Relaxed crystal structures

CaZnSi3O8 (P-1), relaxed in r2SCAN:
{"group": "P-1", "cell": {"a": 7.214, "b": 8.117, "c": 7.963, "alpha": 53.88, "beta": 73.66, "gamma": 63.74}, "sites": [["Ca", "2i", 0.1484, 0.2241, 0.0454], ["Zn", "2i", 0.2057, 0.6754, 0.6367], ["Si", "2i", 0.2483, 0.3336, 0.3399], ["Si", "2i", 0.3084, 0.9181, 0.7771], ["Si", "2i", 0.3687, 0.7246, 0.2213], ["O", "2i", 0.0492, 0.4038, 0.2271], ["O", "2i", 0.175, 0.791, 0.8045], ["O", "2i", 0.2315, 0.1714, 0.589], ["O", "2i", 0.2656, 0.8446, 0.3468], ["O", "2i", 0.2738, 0.5418, 0.2985], ["O", "2i", 0.2826, 0.9293, 0.9825], ["O", "2i", 0.3845, 0.3696, 0.7913], ["O", "2i", 0.4448, 0.2026, 0.2489]]}
